Relaxed crystal structures

WOs2Rh2 (P63/mmc), relaxed in r2SCAN:
{"group": "P6_3/mmc", "cell": {"a": 2.743, "c": 21.85}, "sites": [["W", "2c", "1/3", "2/3", 0.25], ["Rh", "4f", "1/3", "2/3", 0.6493], ["Os", "4f", "1/3", "2/3", 0.0478]]}

WOs2Rh2 (Cmcm), relaxed in r2SCAN:
{"group": "Cmcm", "cell": {"a": 13.594, "b": 4.776, "c": 4.358}, "sites": [["W", "4c", 0, 0.3271, 0.25], ["Os", "8g", 0.2016, 0.3383, 0.25], ["Rh", "8g", 0.3993, 0.3313, 0.25]]}

Re2Rh2Ir (Cmcm), relaxed in r2SCAN:
{"group": "Cmcm", "cell": {"a": 13.578, "b": 4.772, "c": 4.341}, "sites": [["Ir", "4c", 0, 0.3305, 0.25], ["Rh", "8g", 0.1994, 0.3348, 0.25], ["Re", "8g", 0.399, 0.3358, 0.25]]}
